Relaxed structures from a DFT study of one Bi atom on free-standing monolayer h-BN with a four-atom hole (one B and its three neighbours)

They can include metastable forms and reference structures, such as a clean host or a free molecule. Learned potentials proposed many of the starting structures, and made any amorphous part.

A slab (B35BiN33, net moment 1 μB), relaxed in r2SCAN+rVV10:
69
Lattice="14.9964 0 0 -7.4982 12.9873 0 0 0 14" pbc="T T F"
N 4.991 1.413 5.846
N 7.497 1.427 5.824
N 10.003 1.413 5.845
B 6.244 2.151 5.847
B 8.75 2.151 5.846
B -0.001 12.965 5.836
B 3.721 2.088 5.948
B 11.273 2.088 5.946
N 6.248 3.6 5.889
N 8.746 3.6 5.888
B 7.497 4.336 5.908
N -2.486 10.065 5.943
N -0.001 10.063 5.934
N 2.484 10.065 5.944
B -3.72 10.792 5.945
B -1.243 10.793 5.907
B 1.241 10.793 5.906
B 3.718 10.792 5.945
N -3.743 12.227 5.903
N -1.248 12.238 5.852
N 1.246 12.238 5.852
N 3.741 12.227 5.902
B -2.5 12.96 5.861
B 2.498 12.96 5.86
N 3.741 3.554 6.011
N 11.253 3.554 6.009
B 4.992 4.311 5.961
B 10.002 4.311 5.959
N 5.01 5.774 5.995
N 7.497 5.795 5.957
N 9.984 5.774 5.994
B 3.754 6.482 6.033
B 6.258 6.536 5.987
B 8.736 6.536 5.986
B 11.24 6.482 6.032
N -3.763 7.933 6.019
N -1.25 7.889 6.041
N 1.247 7.889 6.042
N 3.76 7.933 6.02
N 6.272 8.013 6.012
N 8.722 8.013 6.012
B -2.496 8.622 6.003
B -0.001 8.616 6.009
B 2.494 8.622 6.003
B -5.01 8.693 6.013
B 5.008 8.693 6.014
B 7.497 8.826 6.02
N -5.004 10.142 6.006
N 5.002 10.142 6.006
N 7.497 10.386 6.039
B -6.145 11.058 6.037
B 6.142 11.058 6.037
B -5.063 12.796 6.025
B 5.06 12.796 6.024
N 2.461 1.305 6.079
N 12.533 1.305 6.077
B 2.501 4.283 6.136
B 12.493 4.283 6.134
N -2.509 5.735 6.088
N 2.506 5.735 6.089
B -1.25 6.441 6.112
B 1.247 6.441 6.113
N -0.001 5.703 6.186
B -0.001 4.253 6.332
N -1.273 3.539 6.352
N 1.27 3.539 6.353
B 1.373 2.103 6.593
B 13.621 2.103 6.592
Bi -0.002 1.091 8.176

A slab (B35BiN33, net moment 1 μB), relaxed in r2SCAN+rVV10:
69
Lattice="14.9964 0 0 -7.4982 12.9873 0 0 0 14" pbc="T T F"
Bi 1.424 0.822 5.858
N 2.233 1.29 8.1
N 12.727 1.31 8.119
N 4.921 1.424 8.102
N 7.495 1.443 8.112
N 10.067 1.43 8.116
B -1.007 2.135 8.129
B 0.938 2.143 8.072
B 3.63 2.096 8.093
B 11.383 2.088 8.117
B 6.214 2.151 8.105
B 8.78 2.153 8.113
N -1.222 3.582 8.127
N 1.207 3.592 8.125
N 3.694 3.551 8.101
N 6.23 3.598 8.103
N 8.758 3.599 8.111
N 11.293 3.554 8.118
B -2.475 4.301 8.125
B 2.457 4.301 8.12
B 4.969 4.307 8.105
B 7.496 4.329 8.108
B 10.023 4.306 8.116
B -0.005 4.351 8.135
N -2.499 5.759 8.131
N -0.003 5.785 8.139
N 2.494 5.759 8.131
N 4.997 5.771 8.112
N 7.495 5.786 8.111
N 9.994 5.771 8.119
B -3.75 6.494 8.128
B -1.255 6.494 8.138
B 1.251 6.495 8.137
B 3.746 6.495 8.123
B 6.254 6.528 8.113
B 8.74 6.528 8.116
N -3.761 7.945 8.132
N -1.251 7.937 8.141
N 1.255 7.939 8.138
N 3.762 7.947 8.126
N 6.272 8.005 8.117
N 8.723 8.004 8.118
B -5.011 8.694 8.126
B -2.502 8.655 8.139
B 0.001 8.66 8.14
B 2.505 8.66 8.132
B 5.013 8.698 8.121
B 7.498 8.815 8.118
N -5.008 10.139 8.129
N -2.49 10.094 8.142
N 0.004 10.106 8.138
N 2.501 10.103 8.131
N 5.015 10.146 8.122
N 7.498 10.368 8.119
B -3.734 10.809 8.137
B -1.248 10.824 8.139
B 1.253 10.828 8.133
B 3.744 10.821 8.125
B -6.154 11.049 8.13
B 6.162 11.053 8.12
N -3.784 12.238 8.127
N -1.264 12.269 8.132
N 1.265 12.273 8.127
N 3.795 12.258 8.121
B -5.174 12.729 8.074
B 5.155 12.798 8.12
B -2.545 12.965 8.122
B -0.001 12.985 8.124
B 2.54 12.981 8.121

A slab (B35N33), relaxed in r2SCAN+rVV10:
68
Lattice="14.9964 0 0 -7.4982 12.9873 0 0 0 14" pbc="T T F"
N 2.263 1.304 7.008
N 12.731 1.304 7.008
N 4.926 1.425 7.007
N 7.497 1.44 7.006
N 10.068 1.425 7.006
B -1.004 2.122 7.009
B 1.001 2.122 7.009
B 3.611 2.082 7.011
B 6.213 2.149 7.012
B 8.78 2.149 7.011
B 11.382 2.082 7.01
N 3.7 3.549 7.016
N 11.294 3.549 7.015
N -1.22 3.569 7.009
N 1.218 3.569 7.01
N 6.234 3.596 7.021
N 8.76 3.596 7.021
B -2.473 4.294 7.011
B -0.001 4.333 7.007
B 2.471 4.294 7.012
B 4.97 4.302 7.019
B 7.497 4.325 7.023
B 10.024 4.302 7.018
N -2.498 5.752 7.006
N -0.001 5.77 7.002
N 2.496 5.752 7.007
N 4.998 5.768 7.018
N 7.497 5.784 7.023
N 9.995 5.768 7.017
B -1.254 6.486 6.999
B 1.252 6.486 6.999
B 3.748 6.49 7.009
B 6.254 6.525 7.019
B 8.74 6.525 7.018
B 11.246 6.49 7.008
N -3.763 7.943 6.999
N -1.254 7.931 6.988
N 1.252 7.931 6.989
N 3.761 7.943 7
N 6.271 8.002 7.013
N 8.723 8.002 7.013
B -5.014 8.694 7.002
B -2.506 8.653 6.988
B -0.001 8.654 6.983
B 2.503 8.653 6.989
B 5.011 8.694 7.003
B 7.497 8.812 7.011
N -5.015 10.142 6.997
N -2.5 10.097 6.982
N -0.001 10.101 6.977
N 2.497 10.097 6.982
N 5.013 10.142 6.997
N 7.497 10.369 7.007
B -3.744 10.815 6.989
B -1.253 10.824 6.979
B 1.25 10.824 6.98
B 3.741 10.815 6.989
B -6.16 11.053 7.003
B 6.158 11.053 7.003
N -3.796 12.253 6.992
N -1.266 12.268 6.985
N 1.264 12.268 6.985
N 3.794 12.253 6.992
B -5.158 12.789 7.002
B 5.155 12.789 7.001
B -2.542 12.976 6.994
B -0.001 12.983 6.991
B 2.539 12.976 6.994
